Relaxed structures from a DFT study of gaseous Rh(EtCp)(C2H4)2; name: (ethylcyclopentadienyl)bis(ethylene)rhodium

They can include metastable forms and fragments. An ion may have rearranged or come apart. Learned potentials proposed many of the starting structures.

The neutral form of Rh(EtCp)(C2H4)2 (11 C, 17 H and 1 Rh atoms, singlet), relaxed in ωB97X-D3(BJ):
29
pbc="F F F"
Rh 0.278 0.685 -0.399
C 1.257 -1.338 -0.091
C -0.107 -1.562 -0.387
C -1.123 -2.278 0.462
C -0.852 -2.191 1.962
C -0.357 -0.997 -1.693
C 0.86 -0.483 -2.223
C 1.844 -0.628 -1.198
H 1.773 -1.622 0.824
H -1.158 -3.337 0.149
H -2.121 -1.868 0.234
H -0.794 -1.139 2.285
H 0.102 -2.675 2.226
H -1.646 -2.692 2.537
H -1.32 -1.021 -2.205
H 1.003 -0.029 -3.202
H 2.888 -0.321 -1.267
C -1.488 1.292 0.571
C -1.415 1.895 -0.708
H -2.14 0.425 0.726
H -1.322 1.893 1.47
H -1.187 2.96 -0.797
H -2.01 1.496 -1.536
C 1.378 1.851 0.965
C 1.441 2.438 -0.321
H 2.228 1.272 1.341
H 0.769 2.312 1.747
H 2.339 2.314 -0.936
H 0.877 3.349 -0.535

The cation of Rh(EtCp)(C2H4)2 (11 C, 17 H and 1 Rh atoms, charge +1, doublet), relaxed in ωB97X-D3(BJ):
29
pbc="F F F"
Rh 0.28 0.538 -0.201
C 1.594 -1.182 -0.017
C 0.258 -1.692 -0.088
C -0.455 -2.479 0.972
C -1.854 -1.953 1.298
C -0.286 -1.223 -1.327
C 0.759 -0.564 -2.072
C 1.916 -0.534 -1.262
H 2.284 -1.339 0.812
H 0.169 -2.496 1.879
H -0.517 -3.524 0.622
H -2.51 -1.96 0.413
H -1.807 -0.923 1.687
H -2.331 -2.579 2.066
H -1.295 -1.417 -1.692
H 0.668 -0.145 -3.074
H 2.873 -0.083 -1.524
C -0.991 1.943 -1.434
C -1.528 1.844 -0.171
H -0.358 2.788 -1.722
H -1.389 1.341 -2.254
H -2.352 1.153 0.032
H -1.354 2.625 0.576
C 1.109 1.567 1.579
C 1.54 2.26 0.467
H 1.769 0.858 2.088
H 0.235 1.901 2.147
H 2.547 2.111 0.068
H 1.025 3.165 0.133

The anion of Rh(EtCp)(C2H4)2 (11 C, 17 H and 1 Rh atoms, charge -1, doublet), relaxed in ωB97X-D3(BJ):
29
pbc="F F F"
Rh 0.152 0.771 -0.352
C 1.397 -1.527 -0.442
C -0.027 -1.645 -0.443
C -0.883 -2.32 0.599
C -0.549 -1.904 2.034
C -0.495 -1.068 -1.665
C 0.631 -0.574 -2.389
C 1.803 -0.904 -1.648
H 2.061 -1.857 0.361
H -0.798 -3.422 0.509
H -1.938 -2.077 0.39
H -0.661 -0.813 2.137
H 0.495 -2.154 2.287
H -1.204 -2.41 2.767
H -1.538 -1.031 -1.989
H 0.602 -0.084 -3.364
H 2.825 -0.619 -1.909
C -1.857 1.236 0.295
C -1.353 2.173 -0.655
H -2.578 0.473 -0.025
H -1.93 1.512 1.355
H -1.068 3.181 -0.321
H -1.722 2.148 -1.69
C 0.993 1.866 1.2
C 1.69 2.234 0.012
H 1.484 1.215 1.938
H 0.283 2.574 1.652
H 2.69 1.823 -0.181
H 1.494 3.201 -0.466
